Relaxed structures: LaOI on GaTe

In the stack, the two sheets are strained by up to about 3% to share a cell.

The stack (Ga24I20La20O20Te24), relaxed in r2SCAN+rVV10:
108
Lattice="11.9525 0 0 -3.5065 14.3676 0 0 0 29.0286" pbc="T T F"
Te 2.021 1.212 7
Te 6.004 1.213 6.998
Te 9.987 1.21 7
Te 0.147 4.802 7.001
Te 4.132 4.804 7
Te 8.115 4.805 6.998
Te -1.725 8.398 6.998
Te 2.258 8.394 7.001
Te 6.243 8.395 6.999
Te 0.386 11.99 6.998
Te 4.369 11.985 7
Te 8.355 11.988 6.999
Ga 2.125 3.578 8.262
Ga 6.112 3.58 8.261
Ga 10.086 3.575 8.26
Ga 0.245 7.168 8.261
Ga 4.237 7.169 8.262
Ga 8.223 7.172 8.261
Ga -1.617 10.765 8.261
Ga 2.356 10.759 8.262
Ga 6.348 10.761 8.262
Ga 4.468 14.35 8.261
Ga -3.493 14.353 8.262
Ga 0.494 14.356 8.262
Ga 2.125 3.577 10.692
Ga 6.111 3.579 10.689
Ga 10.087 3.577 10.684
Ga 0.245 7.169 10.689
Ga 4.237 7.168 10.691
Ga 8.223 7.173 10.686
Ga -1.618 10.765 10.688
Ga 2.355 10.759 10.69
Ga 6.349 10.759 10.688
Ga -3.492 14.352 10.689
Ga 0.493 14.355 10.692
Ga 4.467 14.351 10.685
Te 9.981 1.207 11.938
Te 8.12 4.808 11.937
Te -1.727 8.404 11.945
Te 4.37 11.979 11.944
Te 2.019 1.213 11.962
Te 6.011 1.211 11.95
Te 0.14 4.803 11.951
Te 4.134 4.802 11.962
Te 2.258 8.391 11.956
Te 6.245 8.394 11.955
Te 0.387 11.991 11.957
Te 8.354 11.99 11.955
I 4.531 7.353 15.848
I 7.417 10.226 15.848
I -1.651 13.1 15.848
I 4.733 1.608 15.858
I 10.724 1.611 15.868
I 1.654 4.479 15.855
I 7.619 4.476 15.872
I -1.441 7.345 15.862
I 1.442 10.228 15.85
I 4.325 13.111 15.861
La 1.753 1.607 17.752
La 7.728 1.606 17.754
La 4.636 4.48 17.752
La 10.613 4.48 17.754
La 1.545 7.353 17.751
La 7.52 7.357 17.75
La -1.547 10.227 17.753
La 4.429 10.226 17.752
La 1.337 13.1 17.753
La 7.314 13.102 17.751
O 3.297 0.169 18.934
O 9.275 0.17 18.934
O 0.208 3.044 18.935
O 6.183 3.043 18.935
O 3.09 5.918 18.933
O 6.079 5.919 18.95
O 9.067 5.918 18.934
O -0.001 8.791 18.933
O 2.987 8.791 18.95
O 5.975 8.791 18.932
O 8.962 8.791 18.949
O 2.884 11.664 18.934
O 5.872 11.664 18.949
O 8.86 11.664 18.933
O 0.31 0.169 18.95
O 6.286 0.17 18.951
O 3.195 3.044 18.951
O 9.172 3.043 18.951
O 0.103 5.917 18.951
O -0.105 11.664 18.95
La 4.74 1.607 20.131
La 10.717 1.607 20.131
La 1.649 4.48 20.132
La 7.624 4.481 20.13
La -1.443 7.353 20.13
La 4.534 7.352 20.133
La 1.442 10.226 20.132
La 7.417 10.228 20.132
La -1.651 13.101 20.133
La 4.326 13.101 20.132
I 1.752 1.607 22.029
I 7.728 1.607 22.029
I 4.637 4.48 22.029
I 10.613 4.48 22.029
I 1.545 7.354 22.029
I 7.521 7.354 22.029
I -1.547 10.227 22.029
I 4.43 10.227 22.029
I 1.337 13.101 22.029
I 7.314 13.101 22.029
